Relaxed structures from a DFT study of interstitial H in amorphous In-Ga-Zn oxide (In:Ga:Zn = 1:3:2)

They can include metastable forms and reference structures, such as a clean host or a free molecule. Learned potentials proposed many of the starting structures, and made any amorphous part.

A periodic cell (Ga36HIn12O96Zn24, charge -1), relaxed in HSE06:
169
Lattice="12.7676 0 0 0 12.7676 0 0 0 12.7676" pbc="T T T"
Ga 2.41 5.87 0.021
O 8.842 6.563 0.053
O 11.32 0.374 0.341
O 3.555 4.406 0.297
Ga 9.084 3.78 0.459
Ga 7.221 7.391 0.459
In 12.342 4.468 0.573
O 5.723 6.287 0.651
O 4.285 9.059 0.784
O 7.238 9.37 0.764
O 0.481 8.469 0.996
Zn 9.466 0.239 1.074
O 6.585 0.836 1.135
Ga 2.369 9.159 1.124
Ga 8.855 10.19 1.078
Ga 12.561 1.426 1.185
Ga 11.77 9.498 1.21
O 10.061 8.834 1.324
O 8.991 2.08 1.371
O 6.494 3.771 1.49
O 2.525 7.283 1.488
O 1.326 5.17 1.6
O 11.705 6.242 1.566
Zn 2.425 12.314 1.607
Ga 5.457 12.312 1.643
Zn 4.389 7.04 1.947
Ga 7.265 2.239 2.04
In 9.708 6.682 2.049
Zn 5.682 9.548 1.97
O 2.615 2.563 2.089
O 11.928 2.926 2.052
Ga 0.61 6.908 2.117
O 9.404 4.502 2.2
O 0.768 0.378 2.345
O 7.593 7.059 2.38
O 2.204 10.521 2.375
O 9.087 11.45 2.446
Ga 2.719 4.315 2.515
Zn 6.315 5.267 2.637
O 4.037 0.05 2.668
O 11.88 10.235 2.888
O 4.207 5.322 3.025
O 6.005 11.143 2.952
Ga 10.555 3.396 3.17
O 5.282 8.24 3.352
Zn 1.993 1.591 3.629
In 0.773 11.342 3.673
O 7.11 1.96 3.846
O 0.339 7.634 3.834
Zn 7.633 11.049 3.937
Zn 10.388 11.253 3.898
Zn 11.38 8.512 4.008
O 10.049 7.15 4.061
Ga 6.951 7.631 4.107
O 10.146 1.878 4.203
O 1.827 4.766 4.157
Ga 4.091 12.07 4.375
O 11.389 4.377 4.536
O 6.578 5.831 4.49
O 7.859 9.193 4.547
Zn 3.421 5.842 4.715
O 2.259 12.602 4.678
Zn 5.446 1.952 4.843
O 11.921 12.181 4.782
Ga 8.5 1.464 4.91
O 3.004 7.715 4.888
Ga 4.444 8.808 4.934
O 3.592 2.466 5.038
Ga 0.39 4.061 4.963
O 8.706 12.292 5.014
O 0.687 2.212 5.086
Zn 9.856 5.566 5.173
O 3.778 10.455 5.245
Ga 1.315 8.222 5.261
O 5.426 0.06 5.422
O 10.682 9.768 5.36
O 1.004 10.062 5.535
In 11.66 1.272 5.566
O 8.648 4.043 5.711
O 5.787 8.09 5.915
Ga 7.135 5.043 6.046
In 9.078 8.639 6.144
Zn 2.483 1.255 6.309
O 5.839 3.402 6.309
O 8.583 6.612 6.39
Ga 3.963 3.556 6.545
O 3.396 5.311 6.601
Ga 2.353 11.037 6.592
In 11.926 10.979 6.587
O 8.414 1.529 6.766
O 0.476 4.628 6.764
O 1 7.453 6.908
Ga 8.799 12.208 6.895
O 3.355 12.474 7.125
O 10.603 12.544 7.225
O 11.364 2.3 7.31
Ga 1.781 5.827 7.348
Ga 5.218 12.377 7.292
Zn 9.361 3.22 7.353
O 0.786 12.076 7.403
Zn 6.717 2.152 7.64
O 6.316 5.676 7.642
Ga 5.807 7.444 7.587
O 8.886 10.281 7.593
O 7.147 12.126 7.646
O 2.963 2.605 7.745
H 11.382 8.71 7.752
Ga 12.112 3.841 7.945
O 5.243 10.551 7.946
O 11.794 9.513 8.144
O 2.418 9.886 8.11
O 10.441 4.631 8.177
In 9.993 6.688 8.266
Ga 7.07 10.416 8.404
O 5.382 1.096 8.463
O 7.038 8.508 8.511
Zn 0.926 8.699 8.452
O 4.312 7.674 8.633
Zn 10.9 0.959 8.827
Ga 4.049 9.506 8.872
O 7.579 3.367 8.951
O 1.824 5.867 9.155
Zn 10.087 9.972 9.231
Ga 1.19 12.274 9.183
Ga 6.888 5.053 9.312
In 3.777 1.77 9.52
O 12.601 3.733 9.698
O 8.285 6.205 9.719
Zn 3.734 6.121 9.813
O 9.991 2.307 9.923
O 2.853 12.614 9.855
O 12.685 0.813 9.951
O 10.149 11.878 9.987
Ga 7.755 7.964 10.117
O 7.381 10.696 10.24
O 0.37 11.024 10.231
Zn 10.743 4.166 10.332
O 5.381 5.072 10.342
O 11.319 6.176 10.255
O 0.617 8.148 10.277
Ga 0.428 6.286 10.352
Ga 8.275 2.494 10.47
O 9.44 8.617 10.45
O 4.413 9.866 10.644
Ga 0.609 2.414 10.68
O 2.384 2.684 10.681
O 7.644 0.819 10.88
Ga 8.514 11.983 10.857
Zn 10.048 6.989 11.428
Ga 0.575 9.57 11.392
In 11.7 12.105 11.39
O 3.222 6.874 11.495
O 6.529 8.059 11.475
In 3.414 11.505 11.54
O 4.868 2.289 11.601
Zn 4.506 8.174 11.812
Zn 6.275 10.136 11.762
O 7.795 3.638 11.856
O 0.812 5.48 11.914
Zn 6.071 0.878 12.003
O 10.599 4.101 12.269
In 5.595 4.323 12.345
O 2.079 10.076 12.28
O 11.851 10.224 12.303
O 0.529 2.484 12.564
O 8.957 11.56 12.587
O 5.332 11.746 12.575
O 2.731 0.305 12.702
In 2.929 2.388 12.718

A periodic cell (Ga36HIn12O96Zn24, charge -1), relaxed in r2SCAN:
169
Lattice="12.7676 0 0 0 12.7676 0 0 0 12.7676" pbc="T T T"
In 2.949 2.342 0.01
Ga 2.456 5.869 0.009
O 8.835 6.506 0.111
O 11.181 0.609 0.309
O 3.533 4.388 0.382
Ga 7.211 7.381 0.412
Ga 9.023 3.842 0.49
In 12.402 4.377 0.57
O 5.735 6.241 0.629
O 4.284 9.017 0.751
O 7.241 9.367 0.757
O 0.431 8.475 0.936
Zn 9.38 0.276 1.031
Ga 2.331 9.148 1.035
O 6.63 0.762 1.146
Ga 8.856 10.204 1.072
O 11.584 6.317 1.241
O 10.118 8.885 1.208
Ga 11.809 9.641 1.202
Ga 12.512 1.419 1.25
O 8.962 2.128 1.381
O 2.496 7.259 1.406
O 6.487 3.764 1.47
Zn 2.359 12.26 1.569
Ga 5.417 12.282 1.617
O 1.23 5.178 1.693
Zn 4.371 7.045 1.877
Zn 5.667 9.541 1.933
Ga 7.228 2.224 2.033
Ga 0.531 6.93 2.014
O 2.572 2.553 2.118
O 11.92 2.952 2.109
In 9.635 6.7 2.13
O 9.399 4.532 2.241
O 2.18 10.48 2.328
O 0.746 0.369 2.367
O 7.533 7.077 2.375
O 9.048 11.469 2.447
Ga 2.699 4.319 2.519
O 3.997 0.052 2.633
Zn 6.286 5.279 2.594
O 11.863 10.221 2.934
O 4.203 5.337 3.015
O 5.934 11.121 2.971
Ga 10.538 3.435 3.227
O 5.239 8.222 3.304
Zn 2.004 1.555 3.661
In 0.755 11.317 3.689
O 0.257 7.564 3.771
O 7.083 2.022 3.859
Zn 7.596 11.031 3.92
Zn 10.382 11.312 3.881
Zn 11.352 8.547 3.997
O 9.994 7.182 4.104
Ga 6.883 7.623 4.092
O 10.133 1.911 4.238
O 1.874 4.677 4.22
Ga 4.113 12.015 4.328
O 6.637 5.783 4.479
O 7.817 9.168 4.525
O 11.405 4.43 4.566
Zn 3.44 5.809 4.724
O 2.266 12.538 4.669
Zn 5.405 1.853 4.828
O 2.951 7.667 4.803
O 11.909 12.179 4.808
Ga 8.481 1.409 4.86
Ga 4.387 8.762 4.884
O 3.56 2.359 5.033
Ga 0.395 4.015 4.995
O 8.649 12.288 4.998
O 0.67 2.158 5.143
Ga 1.256 8.16 5.209
O 3.771 10.414 5.213
O 10.653 9.848 5.274
Zn 10.038 5.697 5.385
O 5.466 12.746 5.399
O 0.982 10.008 5.501
In 11.616 1.236 5.659
O 5.744 7.994 5.841
O 8.694 4.332 5.895
Ga 6.931 4.776 5.97
In 9.108 8.782 6.121
Zn 2.333 1.168 6.347
O 5.786 3.295 6.315
Ga 3.87 3.456 6.528
Ga 2.34 11.01 6.526
O 3.448 5.258 6.602
O 8.43 1.61 6.699
In 11.877 10.914 6.654
O 0.475 4.606 6.791
O 9.738 7.003 6.849
O 1.019 7.393 6.866
Ga 8.755 12.204 6.891
O 3.354 12.438 7.098
O 10.567 12.582 7.214
Ga 1.818 5.802 7.332
O 0.781 12.151 7.328
Ga 5.203 12.355 7.289
O 11.299 2.355 7.37
Zn 9.352 3.298 7.41
O 8.732 10.353 7.408
Ga 5.797 7.413 7.547
O 6.45 5.681 7.552
Zn 6.783 1.971 7.685
O 2.829 2.563 7.739
O 7.145 12.27 7.781
O 5.283 10.523 7.883
Ga 12.14 3.847 8.013
O 2.404 9.878 8.041
O 11.783 9.443 8.079
O 5.298 1.124 8.43
O 10.472 4.635 8.405
O 7.032 8.463 8.447
Zn 0.804 8.74 8.353
Ga 7.104 10.405 8.384
O 4.296 7.635 8.577
Zn 10.88 0.915 8.847
In 10.064 6.682 8.838
Ga 4.032 9.485 8.792
O 7.644 3.284 8.922
O 1.899 5.719 9.136
Ga 1.189 12.264 9.122
Ga 6.881 4.961 9.244
In 3.737 1.791 9.523
Zn 3.772 6.046 9.744
Zn 10.768 9.84 9.661
O 12.621 3.744 9.772
O 8.183 6.109 9.796
O 2.841 12.626 9.827
O 12.723 0.857 9.922
O 9.491 8.406 9.931
O 10.255 11.843 10.025
O 10.022 2.184 10.066
Ga 7.74 7.92 10.08
O 5.344 4.913 10.232
O 0.95 8.145 10.194
O 7.445 10.607 10.232
O 0.345 11.062 10.191
Zn 10.752 4.015 10.375
Ga 0.609 6.346 10.354
O 11.469 6.28 10.391
Ga 8.275 2.432 10.5
O 4.465 9.88 10.553
Ga 0.659 2.413 10.699
O 2.424 2.739 10.742
Ga 8.578 11.924 10.802
O 7.633 0.744 10.851
H 11.554 9.173 11.11
Ga 0.447 9.567 11.344
In 11.781 12.268 11.442
O 3.353 6.759 11.462
O 6.542 8.059 11.454
In 3.361 11.459 11.491
O 4.885 2.254 11.678
Zn 4.412 8.254 11.713
Zn 6.285 10.128 11.734
O 7.786 3.612 11.847
O 0.861 5.479 11.93
Zn 6.082 0.814 11.995
Zn 10.584 6.514 12.092
O 2.136 9.892 12.111
In 5.576 4.304 12.311
O 10.557 4.283 12.279
O 0.523 2.468 12.594
O 8.963 11.553 12.568
O 5.304 11.716 12.551
O 2.673 0.264 12.674
O 12.389 10.79 12.718

A periodic cell (Ga36HIn12O96Zn24, charge -1), relaxed in HSE06:
169
Lattice="12.7676 0 0 0 12.7676 0 0 0 12.7676" pbc="T T T"
Ga 2.448 5.907 0.001
O 8.859 6.553 0.115
O 11.18 0.626 0.308
O 3.499 4.429 0.396
Ga 7.23 7.393 0.423
Ga 9.068 3.825 0.493
In 12.423 4.389 0.567
O 5.733 6.282 0.622
O 4.279 9.054 0.74
O 7.249 9.371 0.773
O 0.432 8.489 0.938
Ga 2.332 9.165 1.026
Zn 9.376 0.279 1.05
Ga 8.861 10.21 1.076
O 6.708 0.733 1.21
Ga 12.525 1.432 1.225
O 11.588 6.332 1.229
O 10.122 8.903 1.239
Ga 11.809 9.649 1.213
O 8.983 2.138 1.405
O 2.499 7.282 1.399
O 6.536 3.8 1.506
Zn 2.368 12.28 1.565
Ga 5.45 12.287 1.634
O 1.22 5.209 1.693
Zn 4.367 7.051 1.891
Zn 5.666 9.535 1.938
Ga 7.248 2.245 2.048
Ga 0.524 6.947 2.012
O 2.577 2.565 2.077
O 11.933 2.958 2.089
In 9.639 6.693 2.126
O 9.433 4.537 2.229
O 0.745 0.375 2.346
O 2.173 10.495 2.318
O 7.534 7.066 2.39
Ga 2.713 4.332 2.462
O 9.054 11.464 2.453
O 4.016 0.047 2.624
Zn 6.304 5.294 2.635
O 11.878 10.227 2.942
O 4.207 5.344 3.008
O 5.936 11.113 2.98
Ga 10.559 3.433 3.216
O 5.243 8.227 3.318
Zn 1.988 1.577 3.607
In 0.76 11.323 3.682
O 0.261 7.577 3.768
O 7.099 2.047 3.874
Zn 7.604 11.022 3.924
Zn 10.394 11.312 3.876
Zn 11.345 8.544 3.993
O 10.005 7.167 4.087
Ga 6.885 7.629 4.106
O 10.132 1.927 4.249
O 1.875 4.651 4.184
Ga 4.105 12.011 4.314
O 6.642 5.802 4.519
O 7.828 9.157 4.549
O 11.409 4.427 4.56
O 2.264 12.551 4.637
Zn 3.395 5.821 4.695
Zn 5.416 1.855 4.815
O 2.95 7.684 4.796
O 11.917 12.186 4.806
Ga 8.484 1.423 4.877
Ga 4.387 8.771 4.895
O 3.572 2.363 4.978
Ga 0.397 4.019 4.979
O 8.639 12.305 4.999
O 0.65 2.158 5.103
Ga 1.259 8.173 5.204
O 3.768 10.424 5.223
O 10.646 9.851 5.268
Zn 10.03 5.698 5.387
O 5.445 12.748 5.388
O 0.994 10.017 5.492
In 11.608 1.238 5.644
O 8.679 4.351 5.936
O 5.735 8.014 5.86
Ga 6.918 4.787 6.004
In 9.12 8.793 6.138
Zn 2.308 1.152 6.234
O 5.762 3.303 6.322
Ga 3.843 3.459 6.463
O 3.422 5.248 6.574
In 11.866 10.913 6.636
Ga 2.337 11.005 6.551
O 8.414 1.62 6.713
O 0.474 4.599 6.778
O 9.748 7.02 6.853
O 1.027 7.389 6.851
Ga 8.745 12.206 6.884
O 3.339 12.461 7.095
O 10.556 12.573 7.205
Ga 1.808 5.797 7.326
O 0.764 12.1 7.34
Ga 5.204 12.338 7.258
O 11.318 2.333 7.359
Zn 9.354 3.295 7.429
O 8.707 10.36 7.394
O 2.743 2.553 7.618
O 6.426 5.689 7.58
Ga 5.798 7.43 7.56
Zn 6.756 1.992 7.704
O 7.132 12.271 7.764
O 5.271 10.528 7.897
Ga 12.158 3.82 8.004
O 11.774 9.437 8.041
O 2.406 9.869 8.051
Zn 0.793 8.732 8.341
O 5.268 1.098 8.419
O 10.506 4.628 8.391
Ga 7.095 10.415 8.388
O 7.027 8.476 8.464
O 4.302 7.648 8.59
Zn 10.879 0.907 8.846
In 10.068 6.662 8.831
Ga 4.029 9.49 8.818
O 7.611 3.293 8.945
O 1.898 5.714 9.127
Ga 1.094 12.152 9.144
In 3.535 1.589 9.275
Ga 6.869 4.976 9.275
Zn 10.799 9.84 9.65
O 12.656 3.677 9.754
Zn 3.776 6.055 9.757
O 8.193 6.12 9.779
O 2.762 12.475 9.811
O 9.516 8.402 9.906
O 12.714 0.801 9.956
O 10.01 2.207 10.028
O 10.229 11.852 10.031
Ga 7.767 7.928 10.076
O 0.922 8.14 10.182
O 7.441 10.629 10.229
O 0.187 10.976 10.17
O 5.367 4.966 10.296
Ga 0.612 6.346 10.344
Zn 10.8 4.01 10.375
O 11.474 6.247 10.374
Ga 8.279 2.452 10.509
O 4.472 9.876 10.576
Ga 0.688 2.36 10.703
O 2.481 2.572 10.688
Ga 8.562 11.94 10.812
O 7.637 0.766 10.872
H 11.536 9.067 11.206
Ga 0.413 9.53 11.374
O 3.327 6.799 11.451
O 6.58 8.079 11.459
In 3.382 11.435 11.527
In 11.723 12.248 11.464
Zn 4.472 8.222 11.736
Zn 6.294 10.143 11.736
O 7.832 3.623 11.865
O 0.865 5.486 11.921
O 4.968 2.333 11.959
Zn 6.12 0.853 12.059
Zn 10.616 6.534 12.097
O 2.102 9.911 12.107
O 10.592 4.282 12.282
In 5.587 4.334 12.372
O 0.548 2.478 12.578
O 8.976 11.554 12.569
O 5.329 11.739 12.568
O 2.703 0.256 12.66
O 12.366 10.801 12.729
In 3.008 2.336 12.761

A periodic cell (Ga36HIn12O96Zn24, charge -1), relaxed in r2SCAN:
169
Lattice="12.7676 0 0 0 12.7676 0 0 0 12.7676" pbc="T T T"
Ga 2.385 5.913 0.046
O 8.863 6.607 0.023
O 3.53 4.437 0.318
O 11.348 0.369 0.351
Ga 9.097 3.779 0.434
Ga 7.215 7.4 0.414
In 12.337 4.474 0.576
O 5.726 6.277 0.597
O 4.306 9.042 0.778
O 7.232 9.384 0.764
Zn 9.505 0.212 1.118
O 6.651 0.785 1.144
O 0.49 8.459 1.093
Ga 8.857 10.181 1.12
Ga 12.609 1.41 1.183
Ga 2.378 9.151 1.165
Ga 11.77 9.497 1.213
O 9.027 2.069 1.36
O 10.058 8.824 1.406
O 6.477 3.75 1.49
O 2.549 7.275 1.53
O 1.312 5.179 1.628
O 11.678 6.213 1.649
Zn 2.46 12.293 1.611
Ga 5.467 12.306 1.663
Zn 4.429 7.038 1.93
Ga 7.289 2.231 2.025
O 11.915 2.905 2.009
Zn 5.679 9.554 1.977
O 2.652 2.567 2.086
In 9.685 6.678 2.067
O 9.395 4.481 2.178
Ga 0.578 6.905 2.18
O 7.563 7.041 2.327
O 0.846 0.433 2.369
O 2.301 10.521 2.42
Ga 2.761 4.325 2.483
O 9.026 11.44 2.497
Zn 6.346 5.266 2.619
O 11.914 10.583 2.637
O 4.062 0.109 2.684
O 4.261 5.318 3.027
O 5.953 11.132 3.017
Ga 10.543 3.339 3.13
O 5.354 8.213 3.34
Zn 2.095 1.565 3.638
In 0.767 11.366 3.661
Zn 10.44 11.066 3.836
O 7.119 2.006 3.852
O 0.254 7.591 3.915
Zn 7.619 11.005 3.985
Ga 7.054 7.61 4.085
O 10.116 1.864 4.216
O 1.888 4.705 4.172
O 9.691 6.959 4.154
Ga 4.133 12.001 4.349
O 11.466 4.257 4.491
O 6.679 5.804 4.493
Zn 11.261 7.963 4.607
Zn 3.451 5.835 4.703
O 7.859 9.178 4.656
O 2.292 12.534 4.687
Zn 5.415 1.871 4.772
O 3.008 7.706 4.75
O 11.887 12.129 4.82
Ga 8.482 1.345 4.874
Ga 4.473 8.774 4.897
O 3.584 2.398 4.998
Ga 0.457 3.97 4.975
O 8.644 12.247 5.078
O 0.727 2.12 5.158
Ga 1.354 8.236 5.244
Zn 10.1 5.443 5.291
O 10.646 9.688 5.296
O 3.823 10.415 5.273
O 5.457 0.019 5.418
O 1.012 10.052 5.518
In 11.626 1.221 5.624
O 5.767 8.003 5.904
O 8.686 4.376 6.038
Ga 6.932 4.842 6.013
Zn 2.318 1.204 6.33
O 5.801 3.34 6.294
O 11.293 6.72 6.364
In 9.033 8.695 6.364
Ga 3.895 3.478 6.5
H 12.229 6.5 6.496
Ga 2.343 11.054 6.55
O 3.486 5.285 6.585
In 11.888 10.908 6.601
O 8.415 1.603 6.723
O 0.529 4.633 6.763
O 1.136 7.434 6.903
Ga 8.778 12.25 6.958
O 3.336 12.493 7.124
O 10.596 12.597 7.227
O 11.344 2.364 7.327
Ga 5.184 12.397 7.295
Ga 1.887 5.807 7.362
O 0.77 12.152 7.356
Zn 9.352 3.234 7.497
O 6.453 5.742 7.602
Ga 5.764 7.461 7.602
Zn 6.745 2.068 7.651
O 2.857 2.601 7.716
O 8.852 10.41 7.676
O 7.118 12.24 7.74
Ga 12.128 3.888 7.957
O 5.226 10.583 7.969
O 11.751 9.518 8.111
O 2.369 9.918 8.087
O 10.453 4.694 8.277
In 10.062 6.803 8.307
O 5.323 1.151 8.443
Zn 0.762 8.793 8.363
O 6.989 8.557 8.502
Ga 7.043 10.488 8.466
O 4.268 7.672 8.636
Zn 10.92 0.956 8.847
O 7.566 3.343 8.945
Ga 3.99 9.521 8.854
Ga 1.191 12.296 9.139
O 1.877 5.777 9.168
Zn 10.241 10.024 9.187
Ga 6.907 5.048 9.295
In 3.733 1.809 9.507
O 12.591 3.793 9.73
O 8.283 6.198 9.746
Zn 3.742 6.106 9.835
O 2.848 12.649 9.843
O 12.688 0.841 9.935
O 9.968 2.321 9.886
O 10.175 11.909 10.003
O 11.351 6.346 10.107
Ga 7.748 7.979 10.075
O 0.749 8.157 10.211
O 9.507 8.52 10.203
Zn 10.707 4.204 10.291
O 5.375 5.053 10.298
Ga 0.48 6.318 10.313
O 7.393 10.683 10.302
O 0.45 11.066 10.274
Ga 8.26 2.474 10.479
O 4.385 9.875 10.632
Ga 0.602 2.436 10.672
O 2.38 2.754 10.684
O 7.64 0.797 10.906
Ga 8.548 11.971 10.892
Zn 10.047 6.964 11.385
O 6.536 8.081 11.449
Ga 0.602 9.543 11.353
In 11.732 12.06 11.424
O 3.218 6.88 11.501
In 3.363 11.51 11.53
O 4.869 2.291 11.637
Zn 4.49 8.197 11.786
Zn 6.246 10.149 11.791
O 7.791 3.635 11.853
O 0.762 5.572 11.932
Zn 6.059 0.865 12.02
O 10.585 4.205 12.214
O 11.812 10.091 12.223
In 5.582 4.323 12.336
O 2.063 10.058 12.321
O 0.533 2.513 12.558
O 9.029 11.535 12.613
O 5.3 11.753 12.592
O 2.664 0.307 12.698
In 2.918 2.396 12.726

A periodic cell (Ga36HIn12O96Zn24, charge -1), relaxed in HSE06:
169
Lattice="12.7676 0 0 0 12.7676 0 0 0 12.7676" pbc="T T T"
Ga 2.377 5.916 0.039
O 8.878 6.631 0.021
O 11.359 0.369 0.339
O 3.52 4.441 0.313
Ga 9.119 3.749 0.43
Ga 7.224 7.397 0.409
In 12.34 4.477 0.572
O 5.736 6.276 0.597
O 4.305 9.027 0.795
O 7.25 9.372 0.756
Zn 9.52 0.202 1.124
O 0.49 8.461 1.092
Ga 8.867 10.173 1.117
O 6.633 0.799 1.16
Ga 12.615 1.413 1.169
Ga 2.377 9.153 1.17
Ga 11.779 9.501 1.225
O 9.02 2.056 1.365
O 10.073 8.828 1.412
O 6.478 3.754 1.492
O 2.537 7.274 1.52
O 1.307 5.182 1.619
O 11.68 6.212 1.633
Zn 2.467 12.308 1.622
Ga 5.485 12.294 1.674
Zn 4.421 7.045 1.921
Ga 7.286 2.238 2.028
O 11.911 2.902 1.991
Zn 5.701 9.533 1.973
O 2.668 2.569 2.073
In 9.689 6.668 2.055
O 9.41 4.469 2.161
Ga 0.572 6.906 2.172
O 7.569 7.038 2.327
O 0.844 0.439 2.358
O 2.281 10.525 2.413
Ga 2.762 4.328 2.459
O 9.051 11.422 2.497
Zn 6.342 5.275 2.618
O 11.936 10.585 2.644
O 4.077 0.073 2.696
O 4.251 5.325 3.017
O 6.005 11.113 2.987
Ga 10.553 3.337 3.123
O 5.36 8.209 3.349
Zn 2.077 1.586 3.628
In 0.773 11.377 3.663
Zn 10.464 11.054 3.835
O 7.123 2.015 3.854
O 0.258 7.596 3.908
Zn 7.644 10.981 3.986
O 9.71 6.941 4.129
Ga 7.058 7.604 4.084
O 10.114 1.874 4.222
O 1.878 4.689 4.151
Ga 4.103 12.017 4.376
O 11.466 4.254 4.481
O 6.688 5.805 4.501
Zn 11.259 7.952 4.608
Zn 3.417 5.838 4.687
O 7.872 9.152 4.681
O 2.278 12.556 4.676
Zn 5.417 1.875 4.775
O 3.005 7.713 4.759
O 11.898 12.136 4.827
Ga 8.48 1.35 4.875
Ga 4.472 8.776 4.896
O 3.581 2.398 4.999
Ga 0.452 3.972 4.972
O 0.708 2.125 5.147
O 8.634 12.257 5.076
Ga 1.351 8.243 5.238
Zn 10.098 5.438 5.288
O 10.655 9.685 5.304
O 3.814 10.415 5.266
O 5.441 0.025 5.423
O 1.018 10.058 5.519
In 11.618 1.227 5.613
O 5.754 8.011 5.911
Ga 6.927 4.852 6.025
O 8.68 4.399 6.076
Zn 2.324 1.196 6.314
O 5.789 3.351 6.296
O 11.288 6.723 6.367
In 9.053 8.705 6.382
Ga 3.884 3.479 6.492
H 12.227 6.538 6.506
O 3.453 5.274 6.572
In 11.889 10.922 6.598
Ga 2.338 11.034 6.576
O 8.402 1.607 6.721
O 0.525 4.624 6.76
O 1.117 7.431 6.89
Ga 8.773 12.254 6.949
O 3.335 12.477 7.111
O 10.588 12.597 7.22
O 11.35 2.357 7.313
Ga 5.183 12.389 7.294
Ga 1.868 5.809 7.358
O 0.775 12.13 7.374
Zn 9.348 3.227 7.519
O 6.432 5.748 7.608
Ga 5.767 7.474 7.605
Zn 6.729 2.081 7.653
O 2.862 2.585 7.705
O 8.847 10.415 7.671
O 7.115 12.234 7.728
Ga 12.129 3.875 7.951
O 5.227 10.585 7.982
O 11.758 9.552 8.109
O 2.378 9.898 8.096
O 10.468 4.693 8.273
In 10.04 6.774 8.297
O 5.315 1.139 8.443
Zn 0.753 8.793 8.365
O 6.992 8.566 8.503
Ga 7.045 10.495 8.469
O 4.283 7.68 8.65
Zn 10.926 0.956 8.843
Ga 3.998 9.522 8.868
O 7.531 3.349 8.958
O 1.86 5.794 9.161
Zn 10.235 10.024 9.179
Ga 1.178 12.286 9.156
Ga 6.89 5.057 9.3
In 3.709 1.773 9.477
O 12.594 3.763 9.718
O 8.271 6.205 9.729
O 9.935 2.339 9.828
Zn 3.736 6.114 9.838
O 2.842 12.626 9.847
O 12.686 0.834 9.94
O 10.174 11.913 10.018
O 11.345 6.346 10.101
Ga 7.745 7.981 10.071
O 0.725 8.167 10.221
O 9.492 8.54 10.217
Zn 10.721 4.199 10.289
O 5.377 5.064 10.319
Ga 0.471 6.332 10.316
O 7.393 10.702 10.298
O 0.443 11.069 10.297
Ga 8.248 2.48 10.475
O 4.386 9.882 10.642
Ga 0.61 2.425 10.673
O 2.39 2.713 10.677
O 7.647 0.804 10.918
Ga 8.548 11.978 10.9
Zn 10.061 7.013 11.382
O 6.538 8.084 11.447
Ga 0.607 9.548 11.368
In 11.722 12.048 11.43
O 3.213 6.884 11.502
In 3.373 11.509 11.543
O 4.878 2.309 11.667
Zn 4.489 8.197 11.795
Zn 6.255 10.151 11.787
O 7.809 3.629 11.861
O 0.757 5.574 11.926
Zn 6.064 0.875 12.038
O 10.604 4.169 12.213
O 11.823 10.096 12.239
In 5.578 4.324 12.348
O 2.077 10.053 12.32
O 0.546 2.51 12.553
O 9.027 11.533 12.616
O 5.306 11.749 12.603
O 2.697 0.306 12.702
In 2.936 2.391 12.717
